Relaxed structures from a DFT study of an N vacancy near the interface of SiO2 on Si3N4

They can include metastable forms and reference structures, such as a clean host or a free molecule. Learned potentials proposed many of the starting structures, and made any amorphous part.

A periodic cell (H11N80O75Si97, charge +3), relaxed in r2SCAN:
263
Lattice="11.3 0 0 0 11.3 0 0.0291 0.0511 25.4063" pbc="T T T"
O 8.461 8.917 0.052
O 6.273 10.135 0.094
Si 6.911 8.654 0.192
N 1.817 6.435 0.322
Si 3.228 9.684 0.282
O 10.605 10.573 0.297
N 10.727 7.838 0.385
O 8.899 5.894 0.455
Si 9.678 2.173 0.596
N 4.215 8.309 0.81
O 11.101 2.905 0.913
O 5.177 5.92 0.894
N 1.7 9.213 0.868
Si 1.184 1.99 1.04
Si 6.223 4.673 1.073
N 3.773 11.106 1.088
N 8.333 3.009 1.173
Si 3.497 3.81 1.344
Si 5.501 10.893 1.257
Si 10.019 6.618 1.367
N 6.276 0.999 1.619
O 2.569 2.526 1.697
N 9.284 0.809 1.796
N 5.101 3.488 1.77
N 6.66 8.029 1.848
Si 1.544 6.121 1.94
Si 10.662 11.097 1.857
Si 7.802 1.556 2.022
N 11.198 5.522 1.979
N 0.696 0.868 2.219
N 2.726 4.954 2.342
Si 4.996 8.394 2.362
Si 7.979 3.906 2.603
Si 1.329 9.161 2.558
Si 5.54 2.116 2.729
N 11.01 9.749 2.848
N 5.204 10.026 2.792
H 10.305 9.028 2.929
Si 3.759 11.004 2.881
N 9.183 7.156 2.956
N 1.495 7.519 3.069
Si 7.538 7.484 3.118
N 7.111 2.546 3.348
Si 10.966 4.602 3.4
H 3.719 6.776 3.474
N 2.396 10.157 3.509
N 4.323 1.235 3.646
N 9.426 3.913 3.631
N 0.862 3.426 3.735
N 4.453 7.438 3.695
Si 0.706 1.691 3.81
H 9.675 1.69 3.939
Si 2.377 4.233 3.85
N 10.453 1.302 4.445
N 11.187 5.959 4.634
Si 9.698 6.68 4.608
N 2.442 5.662 4.737
Si 1.363 6.906 4.709
N 6.876 7.472 4.688
N 1.951 1.134 4.896
N 3.433 3.509 4.995
Si 3.525 1.844 5.103
Si 1.891 10.706 5.077
H 7.354 2.418 5.171
N 8.448 5.543 5.196
Si 5.244 7.198 5.191
Si 8.991 3.941 5.357
N 0.325 10.394 5.661
Si 10.277 0.295 5.755
N 8.012 2.673 5.918
N 9.318 7.751 5.912
Si 3.325 4.969 5.959
N 4.898 5.656 6.023
Si 7.84 6.841 6.031
H 10.927 4.816 6.244
N 1.846 7.694 6.209
N 3.066 10.14 6.236
N 8.921 10.668 6.279
H 5.548 10.634 6.424
N 10.199 4.174 6.547
N 5.044 8.246 6.593
N 4.18 1.518 6.684
Si 3.323 8.531 6.805
Si 9.317 9.086 6.931
Si 4.281 11.12 6.975
N 10.75 0.857 7.275
N 2.285 5.164 7.367
Si 0.375 10.64 7.363
Si 7.445 2.472 7.527
Si 5.793 5.253 7.466
N 7.001 6.547 7.456
N 6.048 3.53 7.65
Si 1.808 6.784 7.734
N 7.702 9.15 7.758
Si 7.975 10.891 7.754
N 6.79 0.853 7.919
Si 6.335 8.131 7.916
N 10.766 9.312 7.969
Si 4.655 2.536 8.095
N 1.628 0.209 8.154
Si 10.215 3.799 8.2
N 0.554 3.172 8.251
N 3.148 7.692 8.336
Si 0.52 1.491 8.404
N 8.904 2.714 8.477
Si 1.953 4.071 8.636
N 4.211 10.83 8.699
N 3.239 3.07 8.881
N 4.878 5.538 8.858
N 0.567 6.952 8.927
N 8.873 11.19 9.195
Si 5.652 0.361 9.253
Si 0.243 8.605 9.311
Si 2.598 10.973 9.446
N 10.183 4.885 9.521
Si 4.284 7.009 9.473
N 5.603 8.142 9.495
Si 9.38 1.501 9.609
H 5.213 4.96 9.624
N 5.084 1.853 9.71
N 1.706 9.532 9.867
N 11.078 1.293 9.96
H 9.315 4.897 10.039
N 1.675 4.821 10.162
Si 0.215 5.74 10.193
N 6.469 10.639 10.296
Si 3.56 2.299 10.438
N 2.399 0.995 10.673
Si 8.042 11.188 10.704
N 10.908 8.69 10.897
Si 5.858 9.141 10.879
N 8.421 1.594 10.997
N 3.829 6.487 11.046
H 8.775 7.087 11.02
Si 0.636 0.874 11.396
Si 2.896 5.01 11.37
Si 1.181 9.205 11.485
N 3.657 3.479 11.715
N 11.138 6.263 11.817
Si 9.943 7.558 11.776
O 7.044 8.745 11.941
N 4.45 9.177 11.921
N 8.7 10.766 12.246
Si 3.754 7.635 12.339
N 0.957 10.681 12.269
N 2.021 7.997 12.402
Si 9.074 1.185 12.519
N 10.78 1.61 12.596
O 2.188 5.399 12.785
O 5.597 4.747 12.927
Si 1.119 6.605 12.947
Si 7.435 9.937 13.027
N 6.084 11.064 13.038
Si 4.526 3.544 13.275
N 9.603 8.175 13.328
Si 4.604 10.251 13.333
O 3.251 11.122 13.544
O 5.399 2.237 13.583
H 10.22 8.945 13.573
O 8.032 1.643 13.692
N 4.658 7.058 13.757
Si 1.687 10.747 13.826
Si 6.02 5.956 13.922
O 7.457 6.761 13.883
Si 6.497 1.15 13.979
Si 0.111 1.903 14.153
O 1.214 3.07 14.179
O 0.798 6.878 14.515
Si 8.415 7.931 14.546
O 0.879 0.556 14.625
O 3.602 3.758 14.622
O 1.492 9.405 14.663
N 7.555 9.433 14.669
N 4.858 9.536 14.908
O 10.251 2.201 15.208
O 6.206 5.159 15.325
Si 4.509 7.902 15.268
Si 2.252 3.281 15.432
O 6.377 0.526 15.484
Si 1.502 8.009 15.472
Si 6.29 10.19 15.679
O 3.031 7.617 15.817
O 9.138 7.759 15.967
O 2.439 1.85 16.224
O 5.635 7.393 16.333
O 1.523 4.343 16.462
Si 6.34 5.961 16.727
Si 10.243 1.984 16.814
O 10.515 5.781 16.833
O 0.803 8.233 16.892
O 8.759 1.511 17.167
Si 9.32 6.781 17.25
O 0.1 0.957 17.251
O 7.835 6.104 17.334
O 6.162 9.945 17.274
Si 1.705 0.886 17.37
Si 0.212 4.649 17.422
O 1.985 10.561 17.463
O 10.574 3.354 17.569
O 5.471 5.127 17.755
Si 1.229 9.252 18.104
O 4.699 2.773 18.344
Si 7.983 1.778 18.553
O 7.291 3.244 18.563
O 6.848 0.688 18.736
O 2.276 1.569 18.725
Si 5.812 3.89 18.727
O 9.685 7.508 18.662
O 11.11 9.714 18.739
Si 5.843 10.759 18.657
O 4.384 0.14 18.768
O 0.605 5.091 18.912
Si 3.845 1.633 19.119
O 2.113 8.386 19.183
Si 9.999 8.847 19.543
O 9.059 1.515 19.725
O 8.582 9.576 19.787
O 6.049 9.826 19.973
O 5.752 4.585 20.181
O 3.876 6.555 20.205
Si 0.767 4.962 20.511
Si 2.538 7.455 20.461
O 3.965 2.111 20.657
O 1.857 3.789 20.741
O 1.355 6.428 20.94
Si 7.398 9.84 20.875
O 10.639 8.74 21.048
Si 4.864 5.591 21.078
Si 8.985 0.998 21.253
O 10.688 4.545 21.325
Si 3.17 3.229 21.501
O 7.695 11.318 21.525
O 10.268 0.075 21.609
O 2.917 8.448 21.704
O 4.006 4.541 21.98
O 5.832 6.499 21.992
O 7.314 8.699 22.038
O 8.982 2.409 22.068
Si 10.86 9.963 22.113
O 1.135 10.26 22.387
Si 10.085 3.534 22.474
O 2.717 2.42 22.808
Si 6.863 7.369 22.856
Si 2.212 9.191 22.933
O 11.317 2.639 23.005
O 8.147 6.457 23.289
O 10.124 9.453 23.473
Si 1.452 2.88 23.657
O 9.419 4.306 23.765
O 1.505 4.561 23.768
O 1.303 8.114 23.763
O 3.765 6.492 24.045
O 3.249 9.788 24.054
Si 8.358 5.323 24.433
N 6.189 7.739 24.414
Si 2.594 5.46 24.567
H 9.627 1.686 24.652
O 1.56 1.833 24.904
O 6.939 4.69 24.974
Si 10.003 9.279 25.053
O 3.446 4.236 25.211
Si 4.795 7.095 25.162
Si 1.096 7.946 25.341

A periodic cell (H11N80O75Si97, charge -1), relaxed in r2SCAN:
263
Lattice="11.3 0 0 0 11.3 0 0.0291 0.0511 25.4063" pbc="T T T"
O 8.93 5.945 0.271
N 1.78 6.47 0.325
Si 6.914 8.559 0.337
Si 3.306 9.617 0.338
O 6.336 10.079 0.276
N 10.723 7.893 0.441
O 10.376 10.698 0.36
Si 6.333 4.22 0.601
O 5.431 5.642 0.626
Si 9.031 2.424 0.933
N 4.238 8.185 0.861
N 1.708 9.258 0.854
O 10.624 2.959 0.976
Si 0.816 2.212 1.051
N 3.845 11.074 1.091
Si 3.445 3.77 1.254
N 5.062 3.265 1.427
N 7.832 3.643 1.373
Si 9.978 6.596 1.368
Si 5.569 10.904 1.404
O 2.321 2.64 1.567
N 6.42 0.953 1.892
Si 1.535 6.127 1.95
N 6.647 7.825 1.897
Si 10.509 11.269 1.912
N 9.087 0.994 1.975
N 11.2 5.495 1.952
N 0.562 0.999 2.207
N 2.788 4.975 2.315
Si 5.056 8.335 2.432
Si 1.253 9.221 2.543
Si 5.581 2.189 2.75
N 10.935 9.849 2.812
N 9.138 7.024 2.895
H 10.216 9.141 2.926
N 5.169 9.975 2.87
Si 3.743 11.002 2.89
Si 7.759 0.508 2.983
Si 7.704 4.15 3.039
Si 7.382 6.707 3.031
N 1.441 7.56 3.055
Si 10.894 4.608 3.404
H 3.657 6.773 3.503
N 2.328 10.207 3.487
N 4.255 1.272 3.595
N 6.64 3.024 3.749
N 0.837 3.461 3.71
N 9.385 3.848 3.694
N 4.395 7.421 3.735
Si 0.682 1.733 3.833
Si 2.363 4.255 3.822
H 9.699 1.847 4.068
N 10.458 1.345 4.507
Si 9.651 6.7 4.549
N 11.15 5.982 4.623
N 6.82 7.311 4.643
N 2.403 5.677 4.719
Si 1.319 6.92 4.701
N 1.925 1.153 4.909
N 3.371 3.519 4.993
Si 3.512 1.858 5.073
Si 1.86 10.727 5.08
H 7.301 2.608 5.219
N 8.466 5.519 5.196
Si 5.235 7.164 5.202
Si 9.047 3.951 5.446
N 0.3 10.405 5.671
Si 10.254 0.316 5.791
N 9.261 7.763 5.868
N 8.05 2.675 5.969
Si 3.273 4.971 5.954
Si 7.79 6.809 5.976
N 4.832 5.642 6.068
N 1.829 7.693 6.209
N 3.056 10.137 6.216
H 10.957 4.842 6.309
N 8.915 10.666 6.307
H 5.545 10.666 6.397
N 10.243 4.188 6.611
N 5.051 8.261 6.577
N 4.16 1.527 6.673
Si 3.334 8.517 6.787
Si 9.286 9.069 6.909
Si 4.273 11.123 6.944
N 10.726 0.84 7.333
N 2.241 5.158 7.373
N 6.988 6.531 7.449
Si 0.347 10.628 7.374
Si 7.467 2.472 7.547
Si 5.772 5.246 7.463
N 6.059 3.526 7.673
Si 1.804 6.787 7.734
N 7.688 9.143 7.776
Si 7.972 10.88 7.763
N 6.79 0.85 7.932
Si 6.314 8.122 7.871
N 10.759 9.277 7.969
Si 4.667 2.53 8.076
N 1.626 0.184 8.155
Si 10.261 3.765 8.228
N 0.592 3.131 8.314
N 3.144 7.68 8.325
Si 0.529 1.47 8.425
N 8.924 2.703 8.522
Si 1.954 4.053 8.638
N 4.214 10.828 8.684
N 3.267 3.083 8.885
N 4.878 5.527 8.881
N 0.577 6.95 8.962
Si 5.656 0.356 9.234
N 8.868 11.158 9.209
Si 0.241 8.604 9.316
Si 4.272 7.011 9.447
Si 2.602 10.953 9.434
N 5.594 8.142 9.485
Si 9.4 1.456 9.604
N 10.221 4.844 9.571
H 5.255 4.982 9.648
N 5.091 1.842 9.713
N 1.703 9.538 9.891
N 11.083 1.244 9.991
H 9.338 4.879 10.059
N 1.701 4.82 10.179
Si 0.237 5.729 10.206
N 6.453 10.644 10.32
Si 3.572 2.292 10.415
N 2.418 0.985 10.679
Si 8.041 11.175 10.691
N 10.905 8.69 10.911
Si 5.851 9.135 10.857
N 8.434 1.574 11.008
N 3.846 6.499 11.052
H 8.79 7.06 11.059
Si 0.66 0.852 11.382
Si 2.918 5.02 11.361
Si 1.177 9.21 11.485
N 3.692 3.484 11.71
Si 9.974 7.545 11.781
N 11.156 6.244 11.851
N 4.452 9.185 11.935
O 7.022 8.733 11.953
N 8.701 10.741 12.245
Si 3.758 7.641 12.333
N 0.958 10.673 12.303
N 2.029 8.007 12.426
Si 9.089 1.153 12.508
N 10.786 1.582 12.615
O 2.222 5.405 12.797
O 5.657 4.756 12.923
Si 1.142 6.606 12.949
Si 7.428 9.935 13.014
N 6.087 11.068 13.057
Si 4.574 3.552 13.232
N 9.633 8.173 13.34
Si 4.603 10.257 13.334
H 10.187 9.008 13.511
O 5.455 2.261 13.587
O 3.265 11.155 13.56
O 8.073 1.61 13.721
N 4.673 7.053 13.764
Si 1.704 10.752 13.827
Si 6.038 5.975 13.92
O 7.487 6.766 13.921
Si 6.526 1.145 13.978
Si 0.145 1.889 14.133
O 1.294 3.019 14.104
O 0.834 6.878 14.535
Si 8.439 7.964 14.546
O 3.66 3.766 14.602
O 0.891 0.546 14.666
O 1.552 9.421 14.7
N 7.574 9.452 14.668
N 4.845 9.55 14.917
O 10.345 2.3 15.224
O 6.225 5.17 15.331
Si 4.53 7.916 15.257
Si 2.297 3.286 15.363
O 6.385 0.538 15.495
Si 1.545 8.013 15.473
Si 6.285 10.194 15.648
O 3.063 7.605 15.846
O 9.151 7.807 15.989
O 2.472 1.888 16.225
O 5.654 7.407 16.342
O 1.535 4.37 16.351
Si 6.368 5.982 16.72
Si 10.303 2.058 16.816
O 10.534 5.817 16.83
O 0.841 8.254 16.9
O 8.8 1.615 17.133
O 0.13 1.006 17.275
O 7.864 6.127 17.341
Si 9.343 6.822 17.256
O 6.164 9.959 17.259
Si 1.738 0.927 17.366
Si 0.279 4.702 17.362
O 2.006 10.602 17.473
O 10.65 3.41 17.603
O 5.523 5.136 17.765
Si 1.263 9.28 18.103
O 4.741 2.819 18.433
Si 8.034 1.802 18.536
O 7.341 3.266 18.625
Si 5.872 10.794 18.625
O 6.89 0.716 18.664
O 2.311 1.608 18.725
O 9.718 7.534 18.68
O 4.42 0.191 18.781
Si 5.868 3.935 18.775
O 0.803 5.166 18.801
O 11.146 9.726 18.759
Si 3.867 1.669 19.167
O 2.174 8.445 19.179
Si 10.031 8.873 19.577
O 9.133 1.463 19.664
O 8.608 9.603 19.79
O 6.082 9.879 19.948
O 5.824 4.667 20.206
O 3.894 6.58 20.198
Si 0.838 5.016 20.411
Si 2.572 7.504 20.463
O 3.947 2.108 20.72
O 1.929 3.858 20.708
O 1.365 6.487 20.886
Si 7.418 9.895 20.872
O 10.691 4.597 21.067
Si 4.9 5.653 21.1
O 10.653 8.784 21.086
Si 9.035 1.03 21.226
O 7.713 0.091 21.479
O 10.29 0.098 21.64
Si 3.186 3.273 21.55
O 2.934 8.473 21.716
O 8.995 2.491 21.938
O 4.065 4.57 21.978
O 5.826 6.616 21.979
O 7.299 8.796 22.046
Si 10.892 9.993 22.184
Si 10.123 3.623 22.278
O 1.178 10.274 22.412
O 0.085 2.736 22.704
O 2.699 2.529 22.881
Si 6.867 7.459 22.885
Si 2.243 9.186 22.987
O 8.186 6.553 23.154
O 9.573 4.471 23.534
O 10.175 9.51 23.544
Si 1.365 3.048 23.612
O 1.444 4.727 23.645
O 1.301 8.116 23.77
O 3.774 6.516 24.058
O 3.305 9.74 24.086
Si 8.436 5.372 24.25
N 6.205 7.76 24.427
O 7.051 4.511 24.497
Si 2.542 5.547 24.547
O 1.178 2.103 24.89
H 8.774 2.101 24.944
O 3.312 4.258 25.132
Si 9.962 9.323 25.138
Si 4.88 6.994 25.192
Si 1.074 7.991 25.37
O 8.465 8.877 25.397

A periodic cell (H11N80O75Si97, net moment 1 μB), relaxed in r2SCAN:
263
Lattice="11.3 0 0 0 11.3 0 0.0291 0.0511 25.4063" pbc="T T T"
O 8.927 5.959 0.252
N 1.763 6.469 0.317
Si 6.912 8.514 0.319
Si 3.284 9.601 0.328
O 6.337 10.034 0.265
O 10.284 10.723 0.401
N 10.716 7.91 0.46
Si 6.357 4.266 0.587
O 5.42 5.649 0.622
Si 9.122 2.488 0.858
O 10.705 2.996 0.921
N 4.222 8.17 0.855
N 1.686 9.261 0.852
Si 0.872 2.197 1.035
N 3.845 11.041 1.095
N 7.888 3.675 1.315
Si 3.444 3.811 1.265
Si 9.969 6.599 1.356
Si 5.562 10.82 1.401
N 5.078 3.333 1.49
O 2.362 2.64 1.584
N 6.354 0.914 1.839
Si 10.477 0.004 1.935
Si 1.519 6.146 1.945
N 6.631 7.79 1.891
N 9.108 1.127 1.997
N 11.189 5.504 1.957
N 0.56 1.008 2.202
N 2.773 4.998 2.317
Si 5.036 8.298 2.426
Si 1.228 9.23 2.54
Si 5.482 2.13 2.675
N 10.91 9.875 2.825
Si 7.68 1.09 2.929
N 9.114 6.992 2.893
H 10.195 9.16 2.919
N 5.168 9.94 2.881
Si 3.733 10.966 2.886
Si 7.792 4.113 2.993
Si 7.368 6.712 3.044
N 1.425 7.57 3.059
Si 10.915 4.624 3.417
N 6.907 2.654 3.547
H 3.651 6.739 3.512
N 2.313 10.205 3.487
N 4.237 1.256 3.587
N 0.843 3.463 3.716
N 9.412 3.843 3.712
N 4.386 7.393 3.735
Si 0.686 1.733 3.831
Si 2.365 4.261 3.82
H 9.746 1.95 4.147
N 10.459 1.328 4.498
N 11.148 5.988 4.625
Si 9.648 6.703 4.552
N 6.81 7.297 4.638
N 2.397 5.673 4.725
Si 1.322 6.928 4.708
N 1.924 1.153 4.907
N 3.407 3.522 4.963
Si 3.5 1.857 5.082
Si 1.859 10.724 5.088
N 8.464 5.524 5.198
Si 5.225 7.159 5.208
H 7.336 2.542 5.279
Si 9.058 3.976 5.473
N 0.3 10.408 5.675
Si 10.264 0.319 5.802
N 9.252 7.775 5.854
N 8.062 2.696 5.996
Si 3.275 4.97 5.959
Si 7.787 6.817 5.982
N 4.841 5.63 6.065
N 1.829 7.695 6.211
N 3.061 10.138 6.21
H 10.963 4.859 6.341
N 8.909 10.677 6.292
H 5.546 10.67 6.398
N 10.246 4.207 6.635
N 5.05 8.26 6.572
N 4.165 1.531 6.665
Si 3.334 8.518 6.793
Si 9.286 9.078 6.907
Si 4.273 11.125 6.949
N 10.728 0.843 7.338
N 2.244 5.153 7.37
N 6.988 6.536 7.448
Si 0.348 10.627 7.383
Si 5.774 5.249 7.474
Si 7.471 2.478 7.585
N 6.062 3.528 7.675
Si 1.804 6.784 7.74
N 7.685 9.149 7.761
Si 7.972 10.886 7.765
N 6.79 0.858 7.93
Si 6.312 8.128 7.878
N 10.754 9.276 7.964
Si 4.669 2.531 8.085
N 1.631 0.186 8.151
N 0.596 3.132 8.317
Si 10.267 3.769 8.254
N 3.147 7.677 8.324
Si 0.534 1.47 8.434
N 8.931 2.704 8.534
Si 1.958 4.054 8.647
N 4.214 10.83 8.681
N 3.268 3.08 8.885
N 4.877 5.529 8.884
N 0.573 6.947 8.956
Si 5.656 0.354 9.24
N 8.869 11.157 9.207
Si 0.236 8.601 9.318
Si 2.599 10.952 9.44
Si 4.274 7.013 9.457
N 5.594 8.145 9.484
Si 9.406 1.45 9.615
N 10.22 4.851 9.586
N 5.094 1.842 9.713
H 5.247 4.981 9.653
N 1.698 9.536 9.886
N 11.088 1.238 9.993
H 9.359 4.838 10.114
N 1.708 4.827 10.179
Si 0.241 5.733 10.217
N 6.457 10.639 10.313
Si 3.573 2.292 10.424
N 2.419 0.985 10.675
Si 8.043 11.17 10.695
N 10.902 8.686 10.91
Si 5.851 9.135 10.864
N 8.436 1.569 11.01
N 3.851 6.5 11.055
H 8.791 7.053 11.066
Si 0.658 0.848 11.393
Si 2.924 5.021 11.369
Si 1.177 9.206 11.486
N 3.694 3.484 11.71
Si 9.973 7.543 11.789
N 11.16 6.246 11.855
N 4.452 9.187 11.933
O 7.026 8.731 11.95
N 8.704 10.736 12.244
Si 3.76 7.643 12.34
N 0.962 10.67 12.302
N 2.03 8.005 12.422
Si 9.091 1.148 12.514
N 10.788 1.58 12.614
O 2.224 5.404 12.8
O 5.651 4.76 12.925
Si 1.145 6.606 12.956
Si 7.431 9.931 13.019
N 6.09 11.067 13.052
Si 4.576 3.551 13.239
N 9.634 8.172 13.347
Si 4.606 10.26 13.337
H 10.195 8.999 13.528
O 5.459 2.259 13.581
O 3.266 11.158 13.554
O 8.076 1.607 13.721
N 4.67 7.056 13.767
Si 1.708 10.75 13.83
Si 6.036 5.976 13.925
O 7.485 6.768 13.922
Si 6.527 1.143 13.979
Si 0.146 1.888 14.137
O 1.294 3.016 14.104
O 0.838 6.878 14.539
O 3.659 3.761 14.605
Si 8.438 7.961 14.553
O 0.888 0.542 14.664
O 1.559 9.418 14.697
N 7.574 9.451 14.67
N 4.845 9.552 14.917
O 10.34 2.295 15.221
O 6.222 5.17 15.334
Si 4.528 7.919 15.262
Si 2.295 3.283 15.366
O 6.385 0.537 15.494
Si 1.546 8.014 15.48
Si 6.287 10.194 15.65
O 3.063 7.607 15.855
O 9.149 7.807 15.995
O 2.468 1.883 16.225
O 5.658 7.411 16.34
O 1.531 4.366 16.351
Si 6.367 5.985 16.723
Si 10.296 2.054 16.814
O 10.533 5.819 16.834
O 0.833 8.258 16.902
O 8.795 1.605 17.132
O 0.124 1.003 17.274
O 7.862 6.125 17.344
Si 9.34 6.82 17.261
O 6.168 9.957 17.259
Si 1.732 0.925 17.368
Si 0.273 4.697 17.36
O 1.999 10.601 17.478
O 10.64 3.408 17.599
O 5.516 5.146 17.768
Si 1.255 9.28 18.106
O 4.734 2.819 18.412
Si 8.027 1.802 18.53
O 7.335 3.267 18.61
Si 5.866 10.795 18.62
O 6.885 0.717 18.673
O 2.304 1.609 18.726
O 9.712 7.532 18.689
O 4.414 0.19 18.765
Si 5.861 3.932 18.761
O 0.798 5.156 18.802
O 11.143 9.724 18.774
Si 3.864 1.669 19.151
O 2.166 8.439 19.179
Si 10.022 8.871 19.582
O 9.124 1.476 19.667
O 8.601 9.606 19.792
O 6.069 9.881 19.946
O 5.814 4.65 20.202
O 3.887 6.572 20.189
Si 0.837 5.006 20.409
Si 2.565 7.494 20.455
O 3.958 2.109 20.705
O 1.924 3.845 20.713
O 1.361 6.476 20.89
Si 7.406 9.902 20.865
O 10.699 4.579 21.079
Si 4.892 5.643 21.085
O 10.631 8.785 21.102
Si 9.022 1.032 21.222
O 7.703 0.093 21.481
Si 3.193 3.266 21.536
O 10.28 0.104 21.644
O 2.928 8.46 21.714
O 8.987 2.487 21.951
O 4.058 4.568 21.978
O 5.819 6.607 21.966
O 7.282 8.806 22.046
Si 10.882 10.001 22.183
Si 10.124 3.609 22.282
O 1.172 10.274 22.409
O 0.068 2.709 22.743
O 2.71 2.515 22.866
Si 6.858 7.458 22.857
Si 2.23 9.179 22.972
O 8.19 6.566 23.13
O 9.573 4.47 23.536
Si 1.377 3.013 23.605
O 10.185 9.539 23.567
O 1.439 4.692 23.666
O 1.284 8.113 23.763
O 3.754 6.512 24.045
O 3.291 9.725 24.084
Si 8.441 5.39 24.22
N 6.198 7.733 24.413
O 7.046 4.537 24.481
Si 2.529 5.539 24.54
O 1.25 2.052 24.887
H 8.853 2.104 24.894
O 3.332 4.268 25.139
Si 9.944 9.335 25.149
Si 4.861 6.991 25.167
Si 1.058 7.992 25.359
O 8.46 8.839 25.394
